Relaxed surfaces of ErWB4 (Pbam)

Miller indices refer to the conventional cell with roughly a = 6.0 Å, b = 11.6 Å, c = 3.6 Å. A slab's termination, or an adsorbate's site, needn't be the most stable one. Unless it was free, the lattice is the bulk crystal's, which may come from another functional.

A (211) slab (80 B, 20 Er and 20 W atoms), relaxed in r2SCAN:
120
Lattice="9.3701 0 0 2.7655 11.813 0 0 0 25.4925" pbc="T T F"
B 3.673 5.702 7.77
B 12.036 11.735 7.801
B 4.11 1.476 7.939
B 8.054 5.838 7.92
B 7.787 7.494 7.905
B 7.118 11.628 7.907
Er 6.95 1.135 8.009
W 5.876 6.362 8.035
Er 10.572 6.985 8.004
B 3.847 7.377 8.001
B 3.023 8.805 8.043
W 2.181 0.344 8.062
B 8.862 3.089 8.235
Er 2.291 3.362 8.449
B 4.66 4.496 8.448
B 3.558 10.409 8.433
B 9.649 1.576 8.471
Er 6.01 9.337 8.483
W 10.669 10.039 8.547
B 4.998 2.761 8.68
B 9.167 4.721 8.669
B 8.709 8.772 8.69
B 8.378 10.656 8.666
W 6.913 4.094 8.767
B 1.623 1.2 9.986
B 10.366 5.247 9.999
W 3.363 5.91 9.976
B 5.351 7.182 10.048
B 4.648 11.111 9.978
B 9.424 11.335 10.042
B 5.648 5.484 10.084
B 9.941 8.442 10.134
W 11.816 11.76 10.085
B 6.287 2.546 10.28
Er 4.27 0.668 10.362
Er 8.003 6.572 10.381
B 10.699 6.92 10.697
Er 3.343 8.894 10.738
B 7.031 1.065 10.818
Er 8.982 2.944 10.807
W 4.376 3.705 10.778
W 8.015 9.607 10.808
B 10.34 10.032 10.838
B 2.009 4.131 10.923
B 6.618 4.304 10.994
B 5.706 10.185 11.033
B 2.346 2.395 11.066
B 6.027 8.392 11.085
B 2.557 6.747 12.119
B 8.249 0.72 12.202
B 2.912 5.007 12.166
B 11.314 10.715 12.192
B 6.684 10.875 12.345
B 3.565 2.205 12.447
B 7.642 4.782 12.369
W 9.941 5.403 12.354
B 7.237 8.028 12.444
W 9.031 11.287 12.367
Er 5.284 6.163 12.533
Er 1.547 0.236 12.557
Er 9.971 8.432 12.936
B 4.28 0.639 13.049
Er 6.233 2.505 12.959
B 7.952 6.462 13.046
W 1.576 3.264 13.139
B 3.875 3.886 13.123
W 5.252 9.193 13.125
B 7.599 9.605 13.148
B 8.605 3.66 13.326
B 3.268 7.947 13.291
B 2.969 9.765 13.3
B 8.96 1.921 13.373
B 5.49 0.276 14.408
B 9.171 6.273 14.426
B 4.899 4.363 14.498
B 8.577 10.296 14.46
B 9.508 4.536 14.569
W 7.141 4.962 14.715
Er 2.535 5.724 14.685
B 4.486 7.603 14.675
B 3.943 10.448 14.654
W 6.268 10.873 14.684
B 0.818 1.748 14.795
Er 10.94 11.586 14.754
Er 3.515 2.096 15.112
Er 7.247 8 15.13
B 5.23 6.121 15.213
B 1.576 0.225 15.358
B 6.166 1.485 15.445
B 5.869 3.183 15.409
W 2.466 8.72 15.407
W 8.154 2.757 15.516
B 1.151 3.42 15.494
B 9.894 7.468 15.506
B 4.858 9.145 15.45
B 9.635 9.369 15.514
W 4.604 4.574 16.725
B 2.35 3.947 16.823
B 6.519 5.906 16.812
B 5.904 9.824 16.827
B 5.574 11.708 16.802
W 3.614 10.441 16.945
B 6.857 4.171 17.044
Er 9.226 5.305 17.043
B 1.868 7.091 17.021
Er 8.273 11.143 17.009
B 10.725 10.072 17.06
B 2.655 5.578 17.258
W 9.336 8.323 17.43
B 11.259 11.675 17.45
B 7.67 1.29 17.492
Er 0.945 1.683 17.488
W 5.641 2.306 17.457
Er 4.567 7.532 17.483
B 3.73 1.173 17.588
B 3.463 2.829 17.573
B 7.407 7.192 17.554
B 7.165 8.852 17.586
B 7.844 2.966 17.722
B 2.247 8.745 17.691

A (041) slab (80 B, 20 Er and 20 W atoms), relaxed in r2SCAN:
120
Lattice="5.9977 0 0 0 18.4809 0 0 0 25.4536" pbc="T T F"
B 3.623 8.157 7.773
B 5.374 17.397 7.773
B 0.065 3.331 7.928
B 4.374 3.318 7.915
B 2.934 12.572 7.928
B 4.622 12.559 7.915
W 5.226 1.236 8.047
Er 5.231 6.007 7.973
W 3.771 10.477 8.047
Er 3.765 15.248 7.973
B 0.74 8.123 8.146
B 2.259 17.364 8.146
B 5.224 8.792 8.329
B 3.772 18.033 8.329
Er 2.236 1.867 8.448
Er 0.763 11.108 8.448
W 2.209 6.565 8.547
B 2.243 8.875 8.524
W 0.79 15.805 8.547
B 0.756 18.115 8.524
B 1.257 4.412 8.688
B 3.176 4.378 8.659
B 5.821 13.618 8.659
B 1.742 13.652 8.688
B 4.263 0.787 9.939
B 4.734 10.028 9.939
B 0.22 0.772 9.985
B 3.701 5.504 10.013
W 3.784 7.931 10.045
B 2.779 10.012 9.985
B 5.296 14.744 10.013
W 5.213 17.172 10.045
B 0.792 5.594 10.161
B 2.207 14.835 10.161
Er 5.251 3.337 10.352
Er 3.745 12.577 10.352
B 5.197 6.088 10.731
B 3.799 15.329 10.731
W 2.219 3.846 10.801
B 2.311 6.215 10.845
Er 0.782 8.348 10.751
W 0.78 13.086 10.801
B 0.688 15.455 10.845
Er 2.217 17.589 10.751
B 3.146 1.644 11.003
B 5.85 10.885 11.003
B 1.309 1.672 11.057
B 1.69 10.913 11.057
B 4.726 7.225 12.128
B 4.27 16.466 12.128
B 2.852 7.273 12.187
B 0.147 16.513 12.187
B 3.684 2.704 12.315
W 3.77 5.083 12.333
B 5.312 11.945 12.315
W 5.227 14.323 12.333
B 0.809 2.818 12.432
B 2.19 12.059 12.432
Er 5.228 0.56 12.537
Er 3.769 9.801 12.537
Er 0.77 5.554 12.916
Er 2.229 14.795 12.916
B 5.189 3.296 13.022
B 3.808 12.537 13.022
W 2.228 1.031 13.12
B 2.314 3.41 13.139
W 0.771 10.272 13.12
B 0.685 12.65 13.139
B 1.727 8.129 13.326
B 5.851 8.082 13.267
B 3.146 17.323 13.267
B 1.272 17.37 13.326
B 4.688 4.442 14.396
B 4.308 13.682 14.396
B 2.852 4.47 14.45
B 0.147 13.711 14.45
B 5.309 9.14 14.608
B 3.687 18.38 14.608
B 0.8 0.026 14.723
W 3.779 2.268 14.652
Er 3.78 7.006 14.703
B 2.198 9.266 14.723
W 5.218 11.509 14.652
Er 5.216 16.247 14.703
Er 0.746 2.778 15.102
Er 2.252 12.018 15.102
B 5.206 0.52 15.293
B 3.79 9.761 15.293
B 2.297 0.61 15.441
W 0.785 7.423 15.409
B 0.702 9.851 15.441
W 2.214 16.664 15.409
B 1.735 5.327 15.514
B 5.778 5.342 15.468
B 1.264 14.567 15.514
B 3.219 14.583 15.468
B 2.822 1.736 16.795
B 4.74 1.703 16.766
B 4.256 10.943 16.766
B 0.177 10.977 16.795
B 5.241 6.48 16.93
W 5.208 8.79 16.907
B 3.755 15.721 16.93
W 3.789 18.03 16.907
Er 3.762 4.247 17.006
Er 5.234 13.487 17.006
B 2.226 6.562 17.125
B 0.773 15.803 17.125
B 3.739 7.232 17.308
B 5.258 16.472 17.308
W 0.772 4.878 17.406
W 2.227 14.119 17.406
Er 0.767 0.107 17.481
B 1.623 2.796 17.538
B 5.933 2.783 17.525
Er 2.232 9.348 17.481
B 1.375 12.036 17.538
B 3.064 12.024 17.525
B 0.624 7.198 17.681
B 2.375 16.439 17.681

A (110) slab (32 B, 8 Er and 8 W atoms), relaxed in r2SCAN:
48
Lattice="3.5995 0 0 0 13.0465 0 0 0 25.704" pbc="T T F"
Er 0 7.333 7.668
B 1.8 5.408 7.772
B 1.8 3.735 8.136
B 1.8 9.193 8.503
Er 0 1.552 9.028
W 0 4.639 8.967
B 1.8 12.66 9.172
B 1.8 10.846 9.251
B 1.8 6.22 9.386
B 1.8 7.918 9.717
B 1.8 3.32 9.826
W 0 9.456 9.808
W 0 11.914 10.306
B 1.8 4.944 10.595
B 1.8 0.342 10.784
B 1.8 10.491 11.049
B 1.8 2.071 11.086
W 0 3.624 11.314
Er 0 6.717 11.386
B 1.8 8.761 11.363
B 1.8 11.995 11.972
B 1.8 4.809 12.323
Er 0 0.87 12.734
B 1.8 2.998 12.714
B 1.8 8.031 12.99
Er 0 10.159 12.97
B 1.8 6.22 13.381
B 1.8 12.081 13.732
B 1.8 2.268 14.341
Er 0 4.312 14.318
W 0 7.405 14.39
B 1.8 8.958 14.618
B 1.8 0.538 14.655
B 1.8 10.687 14.92
B 1.8 6.084 15.109
W 0 12.161 15.398
W 0 1.573 15.896
B 1.8 7.709 15.878
B 1.8 3.111 15.987
B 1.8 4.809 16.318
B 1.8 0.183 16.453
B 1.8 11.416 16.532
W 0 6.39 16.737
Er 0 9.477 16.676
B 1.8 1.836 17.201
B 1.8 7.293 17.568
B 1.8 5.621 17.932
Er 0 3.695 18.036

A (010) slab (16 B, 4 Er and 4 W atoms), relaxed in r2SCAN:
24
Lattice="3.5995 0 0 0 5.9977 0 0 0 25.5627" pbc="T T F"
B 1.8 0.043 7.793
B 1.8 1.73 7.828
Er 0 3.713 8.181
W 0 0.771 8.807
B 1.8 5.268 9.329
B 1.8 2.191 9.571
B 1.8 3.782 10.248
B 1.8 0.674 10.474
W 0 5.211 10.847
Er 0 2.219 11.615
B 1.8 4.259 12.043
B 1.8 0.126 12.137
B 1.8 3.125 13.426
B 1.8 1.26 13.52
Er 0 5.218 13.948
W 0 2.212 14.716
B 1.8 3.673 15.089
B 1.8 0.783 15.314
B 1.8 5.19 15.991
B 1.8 2.269 16.234
W 0 3.77 16.755
Er 0 0.714 17.381
B 1.8 4.729 17.735
B 1.8 3.042 17.77
